Relaxed structures from a DFT study of a Si vacancy near the interface of HfO2 on Si(001)

They can include metastable forms and reference structures, such as a clean host or a free molecule. Learned potentials proposed many of the starting structures, and made any amorphous part.

A periodic cell (H4Hf39O90Si103, charge -3, net moment 1 μB), relaxed in r2SCAN:
236
Lattice="10.8885 0 0 0 10.8885 0 -0.3885 -0.5417 31.6355" pbc="T T T"
O 1.257 9.316 0.15
O 1.133 4.128 0.289
Si 7.588 8.377 0.413
Si 0.12 10.482 0.396
Si 5.307 10.702 0.424
Si 2.364 3.076 0.574
Si 5.78 4.98 0.729
Si 10.824 5.19 0.659
Si 2.329 8.211 0.719
Si 7.375 3.174 0.769
Si 1.179 1.312 1.694
Si 9.269 9.491 1.7
Si 6.454 1.33 1.862
Si 9.239 4.04 1.932
Si 3.916 4.126 1.95
Si 6.625 6.799 1.918
Si 3.858 9.514 1.891
Si 1.07 6.746 2
Si 7.942 -0.02 3.12
Si 10.648 2.6 3.147
Si 2.477 0.017 3.197
Si 5.198 8.124 3.24
Si 10.546 8.153 3.215
Si 5.135 2.656 3.301
Si 2.515 5.444 3.297
Si 7.976 5.472 3.312
Si 1.102 4.015 4.545
Si 1.07 9.525 4.543
Si 6.58 9.519 4.542
Si 9.271 1.31 4.558
Si 6.545 4.064 4.596
Si 3.783 1.324 4.66
Si 3.827 6.812 4.653
Si 9.294 6.813 4.681
Si 5.195 -0.041 5.933
Si 10.6 -0.032 5.938
Si 7.917 2.681 5.921
Si 10.663 5.4 5.938
Si 2.426 8.166 5.939
Si 2.42 2.696 5.972
Si 5.173 5.419 5.97
Si 7.889 8.168 5.961
Si 1.049 1.336 7.315
Si 6.538 1.333 7.308
Si 3.789 4.062 7.333
Si 9.267 4.054 7.285
Si 1.102 6.772 7.325
Si 6.528 6.803 7.316
Si 3.808 9.504 7.296
Si 9.244 9.513 7.333
Si 2.443 -0.017 8.631
Si 7.903 5.427 8.625
Si 7.875 -0.022 8.697
Si 5.152 2.682 8.667
Si 10.584 2.697 8.675
Si 2.445 5.423 8.714
Si 5.137 8.132 8.67
Si 10.6 8.129 8.665
Si 3.768 1.319 10.041
Si 6.519 4.09 9.982
Si 9.241 6.76 10.032
Si 1.095 9.509 9.996
Si 9.213 1.364 10.06
Si 1.062 4.035 10.06
Si 3.814 6.782 10.084
Si 6.471 9.505 10.052
Si 10.64 0 11.346
Si 5.097 -0.027 11.442
Si 2.427 2.67 11.432
Si 7.811 2.745 11.386
Si 5.169 5.376 11.419
Si 10.592 5.405 11.414
Si 7.812 8.082 11.365
Si 2.439 8.179 11.399
Si 9.212 9.507 12.575
Si 1.137 6.756 12.726
Si 1.062 1.321 12.826
Si 6.344 1.48 12.757
Si 3.811 4.011 12.803
Si 9.187 4.065 12.778
Si 6.484 6.734 12.829
Si 3.748 9.508 12.874
Si 7.842 0.073 13.795
Si 10.546 8.118 13.909
Si 10.631 2.79 14.126
Si 2.492 5.382 14.142
Si 7.827 5.358 14.227
Si 5.077 8.055 14.205
Si 2.414 0.017 14.31
Si 4.932 2.643 14.399
Si 6.516 9.648 15.141
Si 9.151 1.335 15.254
Si 9.363 6.737 15.379
Si 1.008 9.345 15.366
Si 1.317 3.884 15.515
Si 6.433 4.007 15.668
Si 3.841 6.619 15.737
Si 3.429 1.293 16.124
Si 8.043 8.396 16.367
Si 10.278 10.601 16.454
Si 0.315 5.75 16.569
Si 1.882 7.564 16.63
Si 5.402 0.053 16.791
Si 7.606 2.29 16.76
O 9.115 9.523 17.143
O 6.553 1.127 17.339
O 6.965 7.717 17.327
Si 5.115 5.114 17.35
O 2.503 1.442 17.542
O 10.619 0.386 17.928
H 8.338 2.827 17.935
O 5.087 9.853 18.014
O 4.213 3.992 18.116
O -0.028 5.445 18.129
H 1.97 7.984 18.054
O 5.926 5.841 18.62
Hf 1.2 1.348 19.138
Hf 6.065 8.019 19.066
Hf 9.328 10.21 19.239
O 7.831 8.96 19.429
O 1.773 10.27 19.497
O -0.126 2.83 19.6
O 3.983 7.926 19.592
Hf 3.787 10.055 19.672
O 8.189 0.878 19.805
O 4.466 1.119 19.895
Hf 10.26 4.852 19.873
O 8.723 6.183 19.885
Hf 4.108 3.29 20.033
O 6.146 3.039 20.131
O 10.249 8.747 20.248
Hf 6.974 5.015 20.446
O 8.652 3.775 20.516
O 2.615 4.672 20.454
O 5.58 9.768 20.646
O -0.251 0.395 20.661
Hf 6.377 0.972 20.732
O 2.241 2.099 20.763
O 6.646 7.187 20.828
O 4.949 5.109 21.054
Hf 3.425 6.639 21.114
Hf 9.394 2.031 21.199
Hf 8.544 7.863 21.179
Hf 0.941 9.604 21.427
O 0.45 5.263 21.503
O 1.613 7.667 21.573
O 3.01 10.168 21.609
O 7.762 9.876 21.897
O 7.549 1.935 22.123
O 4.094 2.944 22.225
Hf 1.811 3.793 22.166
O 4.496 7.704 22.334
O 9.243 6.317 22.446
O -0.098 2.778 22.464
O 7.03 4.947 22.485
O 5.42 0.57 22.619
Hf 3.396 0.936 22.668
Hf 5.838 9.087 22.705
O 10.226 8.686 22.777
O 3.131 5.44 22.925
Hf 0.268 6.739 22.974
Hf 5.128 4.51 23.179
O 1.062 -0.343 23.3
O 7.522 7.954 23.296
O 9.295 0.758 23.495
O 2.115 2.211 23.556
Hf 8.73 9.732 23.724
Hf 0.297 1.461 24.042
Hf 6.979 1.493 24.02
O 0.954 5.025 24.048
Hf 7.932 6 24.019
O 6.173 3.237 24.301
O 1.734 7.704 24.343
O 3.418 -0.225 24.411
O 6.756 10.369 24.412
O 5.808 5.979 24.511
O 5.071 8.592 24.737
O 10.037 6.653 24.845
Hf 2.714 5.956 24.927
O 3.768 4.192 25.09
O 8.64 4.409 25.224
Hf 1.755 9.586 25.202
O 0.336 2.848 25.503
O 5.221 1.377 25.572
O 8.912 9.592 25.723
O 0.862 0.423 25.783
O 8.066 1.487 25.806
Hf -0.275 4.796 25.753
Hf 4.897 10.3 25.828
O 7.741 7.014 25.872
Hf 5.759 7.258 26.075
Hf 4.432 2.96 26.445
O 1.511 5.63 26.547
O 3.746 6.825 26.474
Hf 9.508 7.761 26.568
O 0.43 8.736 26.686
O 3.158 9.517 26.728
Hf 7.877 3.264 26.84
O 6.009 4.135 26.906
O 6.304 9.199 27.048
Hf 8.082 -0.158 27.324
Hf 0.551 1.818 27.334
O 9.861 3.37 27.343
O 2.569 2.675 27.363
O 9.997 5.985 27.516
O 9.907 0.48 27.845
O 4.591 0.336 27.916
O 7.194 1.686 28.067
Hf 2.433 6.656 28.106
O 6.181 6.709 28.108
O 8.999 8.881 28.225
O 1.513 0.217 28.548
O 7.906 4.315 28.735
O 3.756 5.257 28.652
Hf 0.006 9.715 28.696
Hf 3.198 9.938 28.745
O 4.798 2.927 28.809
Hf 5.932 4.866 28.887
Hf 10.17 4.615 29.016
O 1.708 8.458 28.964
O 0.596 2.966 29.089
O 6.996 -0.483 29.21
Hf 2.564 3.61 29.179
O 1.29 5.36 29.194
O 4.398 8.395 29.194
Hf 6.38 8.454 29.177
Hf 5.718 1.145 29.295
O 7.464 7.347 30.522
O 10.233 10.272 30.499
O 4.429 -0.061 30.606
O 2.772 2.447 30.787
O 5.386 4.865 30.796
H 7.19 2.291 30.915
O 9.792 5.128 30.893
H 2.603 6.981 31.209
O 6.035 9.003 31.586

A periodic cell (H4Hf39O90Si103, charge -2), relaxed in r2SCAN:
236
Lattice="10.8885 0 0 0 10.8885 0 -0.3885 -0.5417 31.6355" pbc="T T T"
O 1.28 9.295 0.149
O 1.163 4.105 0.266
Si 7.607 8.351 0.381
Si 0.141 10.456 0.399
Si 5.326 10.683 0.417
Si 2.393 3.048 0.536
Si 7.408 3.149 0.738
Si 5.802 4.951 0.723
Si 10.854 5.159 0.655
Si 2.357 8.183 0.692
Si 1.218 1.282 1.677
Si 9.294 9.45 1.685
Si 6.498 1.302 1.84
Si 9.275 3.995 1.917
Si 3.947 4.08 1.931
Si 6.666 6.767 1.901
Si 3.894 9.471 1.874
Si 1.114 6.71 1.983
Si 10.691 2.563 3.14
Si 7.974 10.83 3.109
Si 2.516 -0.023 3.18
Si 5.241 8.088 3.23
Si 10.587 8.114 3.201
Si 5.178 2.619 3.285
Si 2.554 5.402 3.284
Si 8.016 5.432 3.297
Si 9.316 1.263 4.543
Si 1.151 3.971 4.535
Si 1.117 9.481 4.526
Si 6.625 9.477 4.533
Si 3.833 1.275 4.636
Si 6.591 4.022 4.58
Si 3.875 6.764 4.637
Si 9.343 6.764 4.663
Si 5.244 -0.084 5.925
Si 10.65 -0.084 5.928
Si 7.963 2.639 5.912
Si 10.715 5.351 5.932
Si 2.474 8.119 5.93
Si 7.941 8.12 5.95
Si 2.474 2.642 5.958
Si 5.226 5.371 5.963
Si 1.109 1.277 7.302
Si 6.592 1.283 7.3
Si 3.85 4.002 7.319
Si 9.325 4.001 7.277
Si 1.157 6.718 7.318
Si 6.589 6.749 7.304
Si 3.862 9.457 7.284
Si 9.303 9.455 7.326
Si 2.494 -0.078 8.63
Si 7.968 5.377 8.623
Si 7.933 -0.078 8.684
Si 5.217 2.631 8.667
Si 10.653 2.642 8.665
Si 2.503 5.358 8.698
Si 5.199 8.083 8.656
Si 10.658 8.07 8.668
Si 3.829 1.26 10.023
Si 9.289 1.296 10.037
Si 6.597 4.04 9.979
Si 3.881 6.714 10.049
Si 9.305 6.7 10.044
Si 1.157 9.434 10.002
Si 6.545 9.441 10.04
Si 1.124 3.981 10.054
Si 10.683 -0.085 11.329
Si 5.158 -0.097 11.403
Si 2.486 2.608 11.415
Si 7.924 2.695 11.362
Si 10.664 5.343 11.425
Si 5.256 5.354 11.386
Si 7.883 8.025 11.372
Si 2.5 8.065 11.384
Si 9.289 9.424 12.602
Si 6.466 1.396 12.666
Si 3.899 3.984 12.728
Si 1.113 1.223 12.783
Si 9.283 4.004 12.806
Si 1.211 6.658 12.762
Si 6.565 6.679 12.84
Si 3.824 9.401 12.806
Si 7.901 -0.009 13.786
Si 10.628 8.05 13.947
Si 10.688 2.662 14.127
Si 2.604 5.298 14.137
Si 2.486 -0.117 14.179
Si 5.143 2.637 14.202
Si 7.917 5.316 14.245
Si 5.15 8.004 14.199
Si 6.551 9.624 15.16
Si 9.167 1.265 15.267
Si 9.452 6.674 15.43
Si 1.075 9.312 15.406
Si 1.405 3.769 15.496
Si 3.617 1.412 15.604
Si 6.475 3.989 15.663
Si 3.897 6.575 15.725
O 2.401 2.517 16.129
Si 8.09 8.36 16.356
Si 10.32 10.572 16.482
Si 0.395 5.644 16.622
Si 1.932 7.487 16.637
Si 5.374 0.085 16.716
Si 7.612 2.257 16.75
O 9.156 9.497 17.179
O 6.524 1.126 17.34
Si 5.097 5.092 17.338
O 6.993 7.708 17.328
H 8.348 2.779 17.933
O 4.964 9.909 17.942
O 10.617 0.423 17.953
O 4.161 4.012 18.136
H 2.056 7.914 18.056
O -0.015 5.357 18.174
O 5.89 5.845 18.61
Hf 6.012 8.028 19.012
Hf 9.222 10.25 19.225
Hf 0.934 1.373 19.434
O 7.741 9.018 19.412
O 1.718 10.333 19.508
O 3.946 7.957 19.584
O 10.597 2.881 19.687
Hf 3.736 10.083 19.652
O 8.131 0.933 19.887
O 4.363 1.179 19.854
Hf 10.168 4.916 19.93
O 8.653 6.237 19.87
O 6.081 3.085 20.135
Hf 4.047 3.343 20.056
O 10.162 8.843 20.27
O 2.55 4.703 20.49
Hf 6.901 5.059 20.461
O 8.567 3.848 20.649
O 5.519 9.839 20.62
O 10.575 0.47 20.737
Hf 6.271 1.023 20.74
O 2.151 2.138 20.84
O 6.575 7.23 20.802
O 4.884 5.154 21.063
Hf 3.383 6.684 21.114
Hf 8.454 7.92 21.186
Hf 9.242 2.087 21.349
O 0.393 5.323 21.529
Hf 0.908 9.61 21.46
O 1.557 7.7 21.575
O 2.963 10.188 21.607
O 7.691 9.912 21.889
O 7.381 1.999 22.188
Hf 1.755 3.872 22.227
O 4.048 2.97 22.25
O 4.44 7.761 22.331
O 9.175 6.38 22.434
O -0.161 2.857 22.501
O 6.947 4.981 22.518
O 5.313 0.568 22.626
Hf 3.292 0.949 22.704
Hf 5.766 9.156 22.712
O 10.196 8.754 22.805
O 3.085 5.508 22.937
Hf 0.199 6.792 22.993
Hf 5.047 4.56 23.205
O 1.059 -0.252 23.277
O 7.466 8.007 23.286
O 9.265 0.814 23.392
O 2.059 2.278 23.596
Hf 8.666 9.798 23.718
Hf 7.872 6.05 24.025
Hf 0.245 1.522 24.056
Hf 6.841 1.541 24.087
O 0.912 5.083 24.056
O 1.674 7.773 24.338
O 3.355 -0.183 24.449
O 6.022 3.288 24.413
O 6.715 10.41 24.408
O 5.758 6.033 24.522
O 5.02 8.639 24.747
O 9.985 6.697 24.845
Hf 2.664 6.042 24.945
O 3.691 4.274 25.09
O 8.595 4.457 25.226
Hf 1.698 9.634 25.231
O 0.299 2.904 25.516
O 5.18 1.375 25.6
O 8.882 9.648 25.712
O 0.781 0.461 25.779
O 8.04 1.547 25.774
Hf -0.316 4.848 25.765
O 7.698 7.069 25.866
Hf 4.823 10.315 25.875
Hf 5.72 7.301 26.089
Hf 4.436 3.037 26.398
O 3.708 6.883 26.488
O 1.464 5.707 26.555
Hf 9.46 7.807 26.572
O 0.382 8.777 26.7
O 3.09 9.551 26.757
Hf 7.853 3.316 26.855
O 5.994 4.21 26.91
O 6.264 9.237 27.054
Hf 8.048 -0.116 27.325
Hf 0.527 1.864 27.34
O 2.561 2.721 27.337
O 9.835 3.42 27.352
O 9.95 6.032 27.52
O 4.546 0.345 27.944
O 9.864 0.535 27.855
O 7.143 1.717 28.035
Hf 2.415 6.707 28.133
O 6.157 6.754 28.11
O 8.951 8.934 28.218
O 1.477 0.26 28.544
O 7.88 4.344 28.746
O 3.739 5.3 28.66
Hf -0.03 9.76 28.687
O 4.782 2.966 28.778
Hf 3.156 9.972 28.793
Hf 5.913 4.912 28.895
Hf 10.161 4.659 29.022
O 1.665 8.501 28.982
O 0.587 3.007 29.081
O 6.967 -0.44 29.209
Hf 2.564 3.638 29.157
O 1.27 5.397 29.192
O 4.356 8.409 29.183
Hf 6.348 8.491 29.187
Hf 5.683 1.183 29.293
O 7.46 7.336 30.481
O 10.233 10.261 30.511
O 4.418 -0.065 30.616
O 2.788 2.434 30.741
O 5.366 4.858 30.8
H 7.216 2.271 30.883
O 9.795 5.123 30.91
H 2.62 6.966 31.168
O 6.049 8.986 31.552

A periodic cell (H4Hf39O90Si103, charge -2), relaxed in r2SCAN:
236
Lattice="10.8885 0 0 0 10.8885 0 -0.3885 -0.5417 31.6355" pbc="T T T"
O 6.458 9.572 0.05
O 1.318 9.366 0.166
O 1.126 4.136 0.313
Si 7.62 8.408 0.416
Si 0.142 10.497 0.372
Si 5.335 10.722 0.451
Si 2.364 3.087 0.559
Si 10.832 5.217 0.646
Si 7.417 3.226 0.734
Si 5.814 5.042 0.713
Si 2.378 8.241 0.704
Si 1.189 1.335 1.682
Si 9.307 9.52 1.697
Si 6.496 1.387 1.841
Si 9.256 4.077 1.937
Si 3.942 4.162 1.906
Si 6.67 6.832 1.933
Si 3.889 9.538 1.904
Si 1.102 6.779 1.969
Si 7.979 0.029 3.105
Si 10.681 2.641 3.142
Si 2.501 0.051 3.187
Si 5.244 8.164 3.247
Si 10.595 8.192 3.204
Si 5.176 2.716 3.274
Si 2.553 5.481 3.271
Si 8.013 5.51 3.324
Si 9.306 1.352 4.545
Si 1.147 4.057 4.524
Si 1.109 9.563 4.534
Si 6.624 9.571 4.528
Si 3.824 1.374 4.618
Si 6.577 4.108 4.587
Si 3.863 6.85 4.633
Si 9.342 6.856 4.664
Si 5.237 0.017 5.91
Si 10.645 0.009 5.93
Si 7.952 2.734 5.914
Si 10.715 5.443 5.925
Si 2.469 8.213 5.932
Si 7.937 8.222 5.948
Si 2.471 2.741 5.955
Si 5.216 5.463 5.965
Si 1.104 1.382 7.295
Si 6.575 1.385 7.29
Si 3.838 4.105 7.319
Si 9.316 4.105 7.266
Si 1.146 6.817 7.31
Si 6.576 6.856 7.295
Si 3.853 9.565 7.271
Si 9.291 9.558 7.323
Si 2.486 0.026 8.628
Si 7.963 5.488 8.61
Si 5.192 8.205 8.644
Si 7.915 0.028 8.675
Si 5.21 2.741 8.664
Si 10.645 2.752 8.653
Si 2.494 5.47 8.695
Si 10.647 8.172 8.66
Si 3.819 1.376 10.017
Si 9.272 1.411 10.012
Si 1.11 4.096 10.041
Si 6.593 4.157 9.961
Si 9.292 6.813 10.038
Si 3.859 6.856 10.031
Si 1.136 9.544 9.987
Si 6.531 9.555 10.034
Si 10.653 0.026 11.315
Si 7.927 2.821 11.344
Si 5.25 5.497 11.349
Si 5.152 0.023 11.403
Si 2.469 2.728 11.401
Si 10.657 5.462 11.422
Si 2.476 8.203 11.386
Si 7.873 8.151 11.373
Si 6.481 1.521 12.644
Si 9.266 9.55 12.619
Si 1.079 1.344 12.75
Si 3.881 4.142 12.666
Si 9.277 4.124 12.796
Si 1.171 6.81 12.767
Si 6.544 6.815 12.823
Si 3.797 9.541 12.807
Si 7.886 0.129 13.821
Si 10.599 8.181 13.994
Si 5.139 2.823 14.128
Si 10.69 2.766 14.134
Si 2.615 5.443 14.124
Si 2.439 0.045 14.183
Si 7.911 5.444 14.21
Si 5.121 8.148 14.187
Si 6.474 9.787 15.162
Si 9.174 1.379 15.314
Si 1.466 3.859 15.442
Si 1.06 9.436 15.445
Si 3.561 1.69 15.501
Si 9.386 6.79 15.464
Si 6.5 4.123 15.61
Si 3.908 6.722 15.73
Si 7.969 8.496 16.432
Si 10.276 -0.238 16.56
Si 5.221 0.335 16.701
Si 0.396 5.707 16.677
Si 1.926 7.592 16.661
Si 7.59 2.398 16.758
O 9.085 9.578 17.176
O 6.43 1.315 17.271
Si 5.188 5.24 17.305
O 6.746 7.953 17.3
O 4.64 10.281 17.883
O 10.59 0.419 18.028
H 8.287 2.913 17.963
O 4.217 4.172 17.997
H 2.029 7.987 18.086
O 0.002 5.311 18.182
O 2.585 2.144 18.517
O 6.037 5.878 18.581
Hf 6.064 7.982 19.197
Hf 9.266 10.221 19.347
Hf 1.094 1.364 19.411
O 7.855 8.864 19.421
O 3.972 7.915 19.544
O 1.68 10.233 19.544
Hf 3.687 10.019 19.704
O 10.613 2.78 19.796
Hf 3.873 3.174 19.768
O 8.088 0.88 19.859
O 8.658 6.113 19.853
O 5.985 2.995 20.019
Hf 10.174 4.787 19.96
O 10.241 8.686 20.217
O 4.27 1.056 20.259
O 2.522 4.502 20.457
Hf 6.892 4.945 20.458
O 5.595 9.737 20.526
O 8.547 3.73 20.63
O 10.465 0.293 20.839
Hf 6.266 1.041 20.765
O 6.645 7.143 20.903
O 4.891 5.163 21.023
Hf 3.383 6.607 21.108
O 1.956 1.849 21.181
Hf 8.582 7.794 21.197
Hf 9.296 1.978 21.382
O 0.427 5.184 21.528
Hf 0.883 9.525 21.465
O 1.549 7.586 21.554
O 2.926 10.046 21.667
O 7.806 9.766 21.853
O 7.389 1.959 22.189
O 3.981 2.955 22.169
Hf 1.783 3.71 22.253
O 4.449 7.723 22.272
O 9.202 6.186 22.422
O 6.945 4.835 22.511
O 5.376 0.45 22.64
Hf 3.348 0.92 22.57
O -0.169 2.779 22.607
O 10.168 8.554 22.727
Hf 5.864 9.041 22.664
O 3.066 5.485 22.888
Hf 0.23 6.652 22.968
Hf 5.007 4.495 23.11
O 7.531 7.889 23.314
O 0.9 10.43 23.388
O 9.223 0.774 23.459
O 2.14 2.115 23.711
Hf 8.748 9.709 23.702
Hf 7.885 5.93 24.007
Hf 0.287 1.417 24.093
Hf 6.904 1.413 24.087
O 0.934 4.967 24.07
O 1.661 7.678 24.326
O 6.821 10.287 24.336
O 3.344 -0.302 24.431
O 5.858 3.11 24.351
O 5.779 5.907 24.509
O 5.086 8.534 24.695
O 9.995 6.577 24.837
O 3.66 4.22 24.946
Hf 2.657 5.98 24.92
O 8.579 4.331 25.249
Hf 1.705 9.555 25.197
O 5.304 1.186 25.608
O 0.322 2.804 25.558
O 8.934 9.546 25.706
O 0.835 0.372 25.837
O 8.047 1.453 25.82
Hf 10.571 4.74 25.759
Hf 4.803 10.182 25.827
O 7.72 6.939 25.874
Hf 4.458 2.922 26.125
Hf 5.748 7.193 26.054
O 1.476 5.609 26.545
O 3.726 6.79 26.465
Hf 9.478 7.71 26.553
O 0.41 8.662 26.73
O 3.116 9.438 26.77
Hf 7.865 3.215 26.914
O 5.921 3.991 26.94
O 6.29 9.14 27.024
Hf 8.063 -0.2 27.32
O 2.692 2.635 27.312
Hf 0.56 1.766 27.363
O 9.846 3.319 27.394
O 9.982 5.931 27.52
O 9.894 0.435 27.849
O 4.554 0.294 27.947
O 7.199 1.629 28.095
Hf 2.406 6.618 28.095
O 6.163 6.644 28.081
O 8.969 8.827 28.212
O 1.501 0.168 28.573
O 3.757 5.235 28.65
O 7.862 4.28 28.749
Hf -0.005 9.657 28.666
Hf 3.187 9.887 28.771
Hf 5.891 4.811 28.913
Hf 10.228 4.585 29.017
O 1.705 8.403 28.997
O 0.664 2.936 29.069
O 4.847 2.913 29.127
Hf 2.657 3.544 29.128
Hf 6.407 8.398 29.119
O 1.306 5.319 29.202
O 4.437 8.391 29.243
O 6.999 10.342 29.205
Hf 5.696 1.092 29.296
O 7.495 7.381 30.537
O 10.219 10.231 30.486
O 4.431 -0.069 30.653
O 2.741 2.404 30.786
O 5.41 5.044 30.83
H 7.321 2.333 30.918
O 9.79 5.129 30.884
H 2.664 7.013 31.205

A periodic cell (H4Hf39O90Si103, charge -1, net moment 1 μB), relaxed in r2SCAN:
236
Lattice="10.8885 0 0 0 10.8885 0 -0.3885 -0.5417 31.6355" pbc="T T T"
O 1.284 9.297 0.15
O 1.163 4.104 0.269
Si 7.612 8.355 0.376
Si 0.143 10.457 0.392
Si 5.333 10.687 0.412
Si 2.394 3.049 0.528
Si 10.854 5.16 0.648
Si 7.414 3.15 0.732
Si 5.805 4.952 0.717
Si 2.361 8.184 0.683
Si 1.22 1.283 1.67
Si 9.299 9.452 1.682
Si 6.504 1.306 1.837
Si 9.277 3.997 1.913
Si 3.95 4.08 1.924
Si 6.668 6.768 1.894
Si 3.898 9.472 1.866
Si 1.118 6.711 1.975
Si 10.695 2.565 3.135
Si 7.977 10.831 3.107
Si 2.519 -0.023 3.174
Si 5.245 8.09 3.224
Si 10.592 8.116 3.196
Si 5.182 2.623 3.281
Si 2.556 5.402 3.279
Si 8.018 5.433 3.293
Si 9.32 1.265 4.537
Si 1.154 3.972 4.53
Si 1.12 9.483 4.521
Si 6.627 9.478 4.528
Si 3.837 1.277 4.627
Si 6.593 4.025 4.576
Si 3.878 6.767 4.628
Si 9.347 6.766 4.654
Si 5.247 -0.084 5.922
Si 10.656 -0.082 5.926
Si 7.964 2.643 5.909
Si 10.717 5.352 5.929
Si 2.476 8.123 5.926
Si 7.944 8.124 5.947
Si 2.478 2.646 5.956
Si 5.229 5.372 5.961
Si 1.114 1.281 7.301
Si 6.593 1.286 7.294
Si 3.852 4.004 7.318
Si 9.327 4.004 7.273
Si 1.159 6.721 7.312
Si 6.591 6.753 7.3
Si 3.865 9.458 7.28
Si 9.306 9.458 7.321
Si 2.496 -0.079 8.633
Si 7.97 5.378 8.621
Si 7.934 -0.077 8.682
Si 5.221 2.634 8.668
Si 10.655 2.646 8.663
Si 2.504 5.361 8.698
Si 5.202 8.089 8.655
Si 10.66 8.072 8.666
Si 3.831 1.263 10.023
Si 9.29 1.3 10.031
Si 6.602 4.04 9.978
Si 3.882 6.723 10.045
Si 9.306 6.702 10.04
Si 1.159 9.432 10
Si 6.547 9.443 10.039
Si 1.124 3.985 10.053
Si 10.684 -0.082 11.327
Si 5.162 -0.097 11.406
Si 2.487 2.613 11.413
Si 7.93 2.699 11.364
Si 10.663 5.347 11.428
Si 5.259 5.358 11.383
Si 7.884 8.028 11.375
Si 2.501 8.071 11.388
Si 9.291 9.427 12.601
Si 6.478 1.394 12.665
Si 3.899 3.99 12.721
Si 1.114 1.229 12.777
Si 9.28 4.011 12.809
Si 1.203 6.67 12.766
Si 6.565 6.681 12.84
Si 3.829 9.399 12.811
Si 7.904 -0.009 13.794
Si 10.627 8.06 13.959
Si 10.688 2.659 14.126
Si 2.61 5.304 14.14
Si 2.483 -0.115 14.177
Si 5.155 2.654 14.194
Si 5.152 8.003 14.204
Si 7.915 5.319 14.251
Si 6.548 9.624 15.162
Si 9.17 1.267 15.272
Si 9.446 6.679 15.436
Si 1.08 9.318 15.417
Si 1.406 3.769 15.485
Si 3.625 1.427 15.578
Si 6.479 3.992 15.674
Si 3.896 6.579 15.733
O 2.409 2.521 16.106
Si 8.081 8.361 16.375
Si 10.319 10.575 16.496
Si 0.393 5.647 16.637
Si 1.933 7.493 16.648
Si 5.37 0.09 16.726
Si 7.617 2.26 16.759
O 9.152 9.498 17.18
O 6.528 1.125 17.336
O 6.971 7.71 17.329
Si 5.09 5.088 17.351
H 8.352 2.778 17.943
O 4.948 9.917 17.938
O 10.612 0.428 17.959
O 4.15 4.006 18.133
H 2.052 7.91 18.069
O -0.005 5.356 18.185
O 5.883 5.842 18.616
Hf 6.006 8.023 19.031
Hf 9.214 10.25 19.237
O 7.74 9.011 19.408
Hf 0.92 1.371 19.459
O 1.717 10.336 19.498
O 3.942 7.953 19.583
O 10.585 2.881 19.682
Hf 3.731 10.079 19.663
O 4.359 1.176 19.839
O 8.126 0.934 19.892
Hf 10.162 4.913 19.942
O 8.647 6.232 19.863
O 6.08 3.083 20.13
Hf 4.045 3.343 20.068
O 10.162 8.842 20.268
O 2.549 4.702 20.492
Hf 6.9 5.053 20.473
O 5.521 9.832 20.615
O 10.571 0.469 20.749
Hf 6.263 1.023 20.741
O 8.566 3.847 20.666
O 2.153 2.144 20.835
O 6.575 7.225 20.811
O 4.883 5.149 21.068
Hf 3.379 6.68 21.121
Hf 8.458 7.917 21.192
Hf 9.231 2.083 21.365
O 0.393 5.32 21.532
Hf 0.904 9.601 21.466
O 1.555 7.695 21.576
O 2.956 10.187 21.607
O 7.699 9.903 21.882
O 7.367 1.998 22.192
Hf 1.753 3.871 22.234
O 4.051 2.96 22.252
O 4.436 7.763 22.33
O 9.173 6.372 22.429
O -0.161 2.854 22.5
O 6.944 4.972 22.525
O 5.308 0.554 22.622
Hf 3.29 0.939 22.718
Hf 5.77 9.15 22.715
O 10.194 8.748 22.8
O 3.085 5.505 22.938
Hf 0.196 6.787 22.997
Hf 5.045 4.555 23.212
O 1.055 -0.258 23.279
O 7.471 8.005 23.288
O 9.262 0.816 23.386
O 2.056 2.275 23.595
Hf 8.667 9.798 23.719
Hf 7.871 6.046 24.027
Hf 0.243 1.519 24.059
Hf 6.837 1.537 24.094
O 0.911 5.078 24.055
O 1.669 7.769 24.338
O 6.016 3.285 24.427
O 6.721 10.405 24.402
O 3.35 -0.19 24.454
O 5.756 6.032 24.521
O 5.021 8.637 24.745
O 9.982 6.693 24.843
Hf 2.663 6.04 24.947
O 3.688 4.271 25.087
O 8.594 4.452 25.223
Hf 1.693 9.627 25.237
O 0.299 2.9 25.516
O 5.178 1.366 25.595
O 8.888 9.646 25.71
O 0.778 0.455 25.78
O 8.042 1.544 25.771
Hf 10.57 4.843 25.764
O 7.696 7.065 25.867
Hf 4.821 10.309 25.879
Hf 5.718 7.298 26.089
Hf 4.438 3.034 26.392
O 3.705 6.881 26.488
O 1.461 5.703 26.553
Hf 9.456 7.803 26.573
O 0.382 8.77 26.707
O 3.089 9.544 26.76
Hf 7.851 3.316 26.853
O 5.991 4.213 26.908
O 6.266 9.236 27.052
Hf 8.049 -0.115 27.322
Hf 0.527 1.862 27.342
O 2.561 2.72 27.332
O 9.833 3.417 27.351
O 9.948 6.028 27.518
O 4.543 0.345 27.94
O 9.864 0.532 27.855
O 7.139 1.718 28.029
Hf 2.405 6.704 28.129
O 6.156 6.754 28.108
O 8.946 8.931 28.217
O 1.476 0.257 28.544
O 7.877 4.343 28.744
O 3.735 5.304 28.66
Hf -0.03 9.757 28.683
O 4.779 2.968 28.775
Hf 3.156 9.969 28.793
Hf 5.911 4.913 28.889
Hf 10.157 4.655 29.019
O 1.669 8.498 28.986
O 0.587 3.005 29.081
O 6.968 -0.435 29.206
Hf 2.565 3.638 29.15
O 1.265 5.395 29.191
O 4.37 8.423 29.195
Hf 6.359 8.494 29.179
Hf 5.679 1.184 29.285
O 7.467 7.338 30.481
O 10.229 10.259 30.509
O 4.422 -0.054 30.621
O 2.79 2.435 30.738
O 5.363 4.859 30.797
H 7.233 2.273 30.883
O 9.79 5.122 30.909
H 2.626 6.965 31.163
O 6.059 8.993 31.56
